Relaxed structures from a DFT study of pyrrole adsorbed on W(110), with half a layer of O in threefold hollows (2×1)

They can include metastable forms and reference structures, such as a clean host or a free molecule. Learned potentials proposed many of the starting structures, and made any amorphous part.

A slab (C4H5NO8W64), relaxed in r2SCAN+rVV10 with the first 32 atoms held:
82
Lattice="10.9511 0 0 -3.6504 10.3248 0 0 0 29" pbc="T T F"
W 0.913 1.291 5
W 3.65 1.291 5
W 6.388 1.291 5
W 9.126 1.291 5
W 0 3.872 5
W 2.738 3.872 5
W 5.476 3.872 5
W 8.213 3.872 5
W -0.913 6.453 5
W 1.825 6.453 5
W 4.563 6.453 5
W 7.301 6.453 5
W -1.825 9.034 5
W 0.913 9.034 5
W 3.65 9.034 5
W 6.388 9.034 5
W 0 0 7.235
W 2.738 0 7.235
W 5.476 0 7.235
W 8.213 0 7.235
W -0.913 2.581 7.235
W 1.825 2.581 7.235
W 4.563 2.581 7.235
W 7.301 2.581 7.235
W -1.825 5.162 7.235
W 0.913 5.162 7.235
W 3.65 5.162 7.235
W 6.388 5.162 7.235
W -2.738 7.744 7.235
W 0 7.744 7.235
W 2.738 7.744 7.235
W 5.476 7.744 7.235
W 0.899 1.301 9.501
W 3.63 1.301 9.457
W 6.381 1.301 9.498
W 9.107 1.302 9.461
W -0.018 3.889 9.508
W 2.72 3.881 9.456
W 5.47 3.88 9.496
W 8.199 3.888 9.473
W -0.919 6.462 9.505
W 1.808 6.465 9.456
W 4.556 6.461 9.495
W 7.293 6.46 9.469
W -1.833 9.045 9.495
W 3.641 9.044 9.498
W 6.369 9.046 9.456
W 0.897 9.053 9.454
W 8.114 7.841 11.644
W 5.373 0.084 11.659
W 10.852 0.079 11.671
W 1.84 2.55 11.713
W 7.306 2.554 11.713
W 4.45 2.651 11.652
W 9.938 2.661 11.659
W 0.932 5.138 11.705
W 6.385 5.135 11.712
W 3.54 5.253 11.656
W 0.018 7.722 11.701
W 5.492 7.721 11.71
W 2.648 7.828 11.656
W -0.902 10.298 11.715
W 4.578 10.3 11.715
W 9.005 5.217 11.757
O 5.87 3.477 12.842
O 1.328 0.9 12.864
O 6.81 0.904 12.859
O 0.445 3.478 12.864
O -0.403 6.112 12.874
O 4.988 6.067 12.875
O -1.397 8.64 12.86
O 4.077 8.649 12.862
C 8.247 5.559 14.437
H 8.584 6.58 14.361
H -0.871 4.334 14.506
C 9.013 4.402 14.633
H 6.172 5.87 14.782
N 6.974 5.268 14.897
C 8.16 3.408 15.159
C 6.912 3.977 15.305
H 8.419 2.39 15.399
H 5.98 3.54 15.62

A slab (C4H5NO8W64), relaxed in r2SCAN+rVV10 with the first 32 atoms held:
82
Lattice="10.9511 0 0 -3.6504 10.3248 0 0 0 29" pbc="T T F"
W 0.913 1.291 5
W 3.65 1.291 5
W 6.388 1.291 5
W 9.126 1.291 5
W 0 3.872 5
W 2.738 3.872 5
W 5.476 3.872 5
W 8.213 3.872 5
W -0.913 6.453 5
W 1.825 6.453 5
W 4.563 6.453 5
W 7.301 6.453 5
W -1.825 9.034 5
W 0.913 9.034 5
W 3.65 9.034 5
W 6.388 9.034 5
W 0 0 7.235
W 2.738 0 7.235
W 5.476 0 7.235
W 8.213 0 7.235
W -0.913 2.581 7.235
W 1.825 2.581 7.235
W 4.563 2.581 7.235
W 7.301 2.581 7.235
W -1.825 5.162 7.235
W 0.913 5.162 7.235
W 3.65 5.162 7.235
W 6.388 5.162 7.235
W -2.738 7.744 7.235
W 0 7.744 7.235
W 2.738 7.744 7.235
W 5.476 7.744 7.235
W 0.906 1.3 9.501
W 3.632 1.305 9.471
W 6.374 1.303 9.503
W 9.106 1.298 9.452
W -0.002 3.879 9.497
W 2.721 3.881 9.472
W 5.463 3.882 9.506
W 8.196 3.882 9.456
W -0.92 6.461 9.498
W 1.808 6.463 9.46
W 4.554 6.464 9.498
W 7.284 6.468 9.455
W -1.833 9.044 9.498
W 0.895 9.045 9.461
W 3.64 9.044 9.498
W 6.37 9.046 9.456
W 9.93 2.654 11.648
W 5.378 0.081 11.667
W 10.844 0.077 11.653
W 1.842 2.558 11.748
W 7.319 2.554 11.708
W 4.463 2.656 11.694
W 0.931 5.136 11.724
W 6.41 5.143 11.701
W 9.029 5.249 11.654
W 3.553 5.256 11.658
W 0.02 7.715 11.716
W 5.494 7.725 11.711
W 2.642 7.828 11.664
W 8.12 7.826 11.66
W -0.899 10.295 11.715
W 4.571 10.299 11.714
O 0.373 3.48 12.839
O 1.323 0.879 12.856
O 6.808 0.908 12.865
O 5.947 3.501 12.873
O -0.488 6.066 12.861
O 5.021 6.082 12.864
O -1.399 8.645 12.857
O 4.075 8.646 12.863
H 4.956 4.47 14.535
H 4.319 2.05 14.585
C 3.611 2.857 14.701
N 4.034 4.157 14.794
C 2.258 2.84 15.025
H 1.639 1.96 15.073
C 2.984 4.966 15.106
H 3.114 6.033 15.191
C 1.867 4.168 15.277
H 0.876 4.515 15.52

A slab (C4H5NO8W64), relaxed in r2SCAN+rVV10 with the first 32 atoms held:
82
Lattice="10.9511 0 0 -3.6504 10.3248 0 0 0 29" pbc="T T F"
W 0.913 1.291 5
W 3.65 1.291 5
W 6.388 1.291 5
W 9.126 1.291 5
W 0 3.872 5
W 2.738 3.872 5
W 5.476 3.872 5
W 8.213 3.872 5
W -0.913 6.453 5
W 1.825 6.453 5
W 4.563 6.453 5
W 7.301 6.453 5
W -1.825 9.034 5
W 0.913 9.034 5
W 3.65 9.034 5
W 6.388 9.034 5
W 0 0 7.235
W 2.738 0 7.235
W 5.476 0 7.235
W 8.213 0 7.235
W -0.913 2.581 7.235
W 1.825 2.581 7.235
W 4.563 2.581 7.235
W 7.301 2.581 7.235
W -1.825 5.162 7.235
W 0.913 5.162 7.235
W 3.65 5.162 7.235
W 6.388 5.162 7.235
W -2.738 7.744 7.235
W 0 7.744 7.235
W 2.738 7.744 7.235
W 5.476 7.744 7.235
W 0.899 1.302 9.502
W 3.63 1.298 9.452
W 6.381 1.301 9.502
W 9.107 1.305 9.47
W -0.013 3.882 9.506
W 2.72 3.882 9.456
W 5.474 3.879 9.497
W 8.196 3.882 9.471
W -0.922 6.464 9.498
W 1.808 6.467 9.456
W 4.556 6.461 9.498
W 7.283 6.464 9.461
W -1.835 9.044 9.497
W 0.895 9.047 9.457
W 3.642 9.044 9.498
W 6.37 9.045 9.461
W 4.454 2.652 11.647
W 5.37 0.08 11.655
W 10.853 0.082 11.667
W 1.842 2.554 11.709
W 7.317 2.558 11.746
W 9.939 2.657 11.685
W 0.935 5.142 11.703
W 6.406 5.138 11.725
W 3.552 5.25 11.655
W 9.029 5.255 11.662
W 0.019 7.726 11.71
W 5.496 7.716 11.716
W 2.645 7.826 11.661
W 8.118 7.829 11.662
W -0.904 10.299 11.714
W 4.577 10.297 11.716
O 5.844 3.48 12.835
O 1.333 0.907 12.865
O 6.802 0.886 12.859
O 0.462 3.497 12.873
O -0.451 6.084 12.864
O 4.987 6.067 12.861
O -1.399 8.646 12.863
O 4.076 8.647 12.858
H -0.517 4.425 14.544
H 9.66 2.051 14.685
C 9 2.9 14.771
N -1.46 4.177 14.8
C 8.479 5.06 15.036
H 6.973 2.131 15.13
C 7.642 2.972 15.056
H 8.669 6.12 15.076
C 7.317 4.333 15.222
H 6.342 4.746 15.42

A slab (C4H5NO8W64), relaxed in r2SCAN+rVV10 with the first 32 atoms held:
82
Lattice="10.9511 0 0 -3.6504 10.3248 0 0 0 29" pbc="T T F"
W 0.913 1.291 5
W 3.65 1.291 5
W 6.388 1.291 5
W 9.126 1.291 5
W 0 3.872 5
W 2.738 3.872 5
W 5.476 3.872 5
W 8.213 3.872 5
W -0.913 6.453 5
W 1.825 6.453 5
W 4.563 6.453 5
W 7.301 6.453 5
W -1.825 9.034 5
W 0.913 9.034 5
W 3.65 9.034 5
W 6.388 9.034 5
W 0 0 7.235
W 2.738 0 7.235
W 5.476 0 7.235
W 8.213 0 7.235
W -0.913 2.581 7.235
W 1.825 2.581 7.235
W 4.563 2.581 7.235
W 7.301 2.581 7.235
W -1.825 5.162 7.235
W 0.913 5.162 7.235
W 3.65 5.162 7.235
W 6.388 5.162 7.235
W -2.738 7.744 7.235
W 0 7.744 7.235
W 2.738 7.744 7.235
W 5.476 7.744 7.235
W 0.906 1.301 9.501
W 3.632 1.305 9.471
W 6.375 1.303 9.502
W 9.106 1.298 9.452
W -0.002 3.879 9.497
W 2.721 3.882 9.472
W 5.463 3.882 9.506
W 8.196 3.882 9.456
W -0.92 6.461 9.498
W 1.808 6.464 9.46
W 4.553 6.464 9.498
W 7.284 6.467 9.455
W -1.833 9.044 9.498
W 0.895 9.045 9.461
W 3.64 9.044 9.498
W 6.37 9.047 9.456
W 9.93 2.653 11.647
W 5.378 0.081 11.667
W 10.845 0.079 11.654
W 1.842 2.558 11.748
W 7.318 2.554 11.709
W 4.463 2.656 11.69
W 0.931 5.137 11.724
W 6.41 5.142 11.702
W 9.028 5.249 11.654
W 3.553 5.256 11.66
W 0.02 7.716 11.716
W 5.494 7.725 11.71
W 2.642 7.829 11.663
W 8.12 7.826 11.66
W -0.899 10.296 11.716
W 4.572 10.299 11.714
O 0.371 3.48 12.837
O 1.324 0.882 12.857
O 6.808 0.907 12.865
O 5.944 3.499 12.873
O -0.488 6.066 12.861
O 5.022 6.082 12.864
O -1.399 8.646 12.857
O 4.076 8.646 12.863
H 4.961 4.448 14.538
H 4.263 2.047 14.62
C 3.576 2.873 14.724
N 4.03 4.163 14.796
C 2.22 2.894 15.032
H 1.578 2.031 15.088
C 2.996 5.005 15.079
H 3.153 6.069 15.148
C 1.859 4.238 15.253
H 0.875 4.614 15.479

A slab (C4H5NO8W64), relaxed in rev-vdW-DF2 with the first 32 atoms held:
82
Lattice="10.9873 0 0 -3.6624 10.3589 0 0 0 29.0957" pbc="T T F"
W 0.916 1.295 5.017
W 3.662 1.295 5.017
W 6.409 1.295 5.017
W 9.156 1.295 5.017
W 0 3.885 5.017
W 2.747 3.885 5.017
W 5.494 3.885 5.017
W 8.24 3.885 5.017
W -0.916 6.474 5.017
W 1.831 6.474 5.017
W 4.578 6.474 5.017
W 7.325 6.474 5.017
W -1.831 9.064 5.017
W 0.916 9.064 5.017
W 3.662 9.064 5.017
W 6.409 9.064 5.017
W 0 0 7.259
W 2.747 0 7.259
W 5.494 0 7.259
W 8.24 0 7.259
W -0.916 2.59 7.259
W 1.831 2.59 7.259
W 4.578 2.59 7.259
W 7.325 2.59 7.259
W -1.831 5.179 7.259
W 0.916 5.179 7.259
W 3.662 5.179 7.259
W 6.409 5.179 7.259
W -2.747 7.77 7.259
W 0 7.77 7.259
W 2.747 7.77 7.259
W 5.494 7.77 7.259
W 0.901 1.305 9.53
W 3.641 1.307 9.485
W 6.401 1.305 9.527
W 9.137 1.307 9.49
W -0.018 3.901 9.536
W 2.727 3.896 9.486
W 5.487 3.893 9.524
W 8.226 3.902 9.5
W -0.924 6.482 9.535
W 1.813 6.488 9.486
W 4.57 6.483 9.525
W 7.315 6.483 9.497
W -1.84 9.075 9.524
W 0.9 9.085 9.482
W 3.652 9.074 9.527
W 6.39 9.077 9.485
W 5.386 0.09 11.697
W 10.884 0.086 11.708
W 1.84 2.564 11.745
W 7.325 2.566 11.745
W 4.46 2.665 11.688
W 9.966 2.676 11.696
W 0.928 5.16 11.738
W 6.401 5.154 11.741
W 3.547 5.277 11.695
W 5.506 7.749 11.743
W 0.013 7.753 11.733
W 2.652 7.86 11.694
W 8.138 7.871 11.682
W -0.91 10.337 11.747
W 4.588 10.337 11.747
W 9.03 5.24 11.788
O 1.335 0.908 12.909
O 6.835 0.91 12.904
O 0.448 3.495 12.908
O 5.89 3.492 12.885
O -0.411 6.138 12.914
O 5.01 6.089 12.922
O -1.4 8.674 12.905
O 4.094 8.681 12.906
C 8.254 5.553 14.541
H 8.555 6.593 14.453
H -0.852 4.381 14.584
C 9.06 4.414 14.713
H 6.159 5.794 14.874
N 6.988 5.214 14.992
C 8.235 3.379 15.218
H 8.533 2.359 15.443
C 6.963 3.906 15.374
H 6.039 3.431 15.684

A slab (C4H5NO8W64), relaxed in vdW-DF2 with the first 32 atoms held:
82
Lattice="11.2424 0 0 -3.7475 10.5994 0 0 0 29.7714" pbc="T T F"
W 0.937 1.325 5.133
W 3.747 1.325 5.133
W 6.558 1.325 5.133
W 9.369 1.325 5.133
W 0 3.975 5.133
W 2.811 3.975 5.133
W 5.622 3.975 5.133
W 8.431 3.975 5.133
W -0.937 6.625 5.133
W 1.873 6.625 5.133
W 4.684 6.625 5.133
W 7.495 6.625 5.133
W -1.874 9.274 5.133
W 0.937 9.274 5.133
W 3.747 9.274 5.133
W 6.558 9.274 5.133
W 0 0 7.428
W 2.811 0 7.428
W 5.622 0 7.428
W 8.431 0 7.428
W -0.937 2.65 7.428
W 1.873 2.65 7.428
W 4.684 2.65 7.428
W 7.495 2.65 7.428
W -1.874 5.299 7.428
W 0.937 5.299 7.428
W 3.747 5.299 7.428
W 6.558 5.299 7.428
W -2.811 7.95 7.428
W 0 7.95 7.428
W 2.811 7.95 7.428
W 5.622 7.95 7.428
W 3.726 1.338 9.709
W 9.349 1.337 9.712
W 2.791 3.988 9.711
W 8.414 3.989 9.715
W 1.855 6.638 9.71
W 7.479 6.637 9.713
W 0.919 9.292 9.708
W 6.538 9.288 9.71
W 0.926 1.335 9.755
W 6.552 1.335 9.754
W -0.012 3.988 9.757
W 5.616 3.984 9.75
W -0.945 6.634 9.756
W 4.678 6.634 9.753
W -1.881 9.286 9.751
W 3.739 9.284 9.754
W 5.502 0.092 11.973
W 11.127 0.089 11.979
W 1.9 2.617 12.028
W 7.52 2.617 12.026
W 4.56 2.731 11.967
W 10.19 2.737 11.972
W 0.969 5.27 12.022
W 6.578 5.267 12.02
W 3.626 5.397 11.974
W 9.243 5.38 12.003
W 0.032 7.923 12.02
W 5.652 7.918 12.026
W 2.701 8.04 11.972
W 8.317 8.047 11.964
W -0.912 10.569 12.026
W 4.712 10.567 12.027
O 1.372 0.92 13.187
O 6.997 0.921 13.183
O 0.443 3.571 13.186
O 6.042 3.567 13.166
O -0.462 6.248 13.181
O 5.135 6.216 13.201
O -1.434 8.867 13.184
O 4.191 8.87 13.187
H 8.503 6.643 15.132
H -0.945 4.596 15.25
C 8.333 5.592 15.291
C 9.234 4.532 15.398
H 6.215 5.619 15.53
N 7.079 5.105 15.631
C 8.492 3.377 15.783
C 7.164 3.758 15.912
H 8.88 2.386 15.951
H 6.285 3.182 16.141
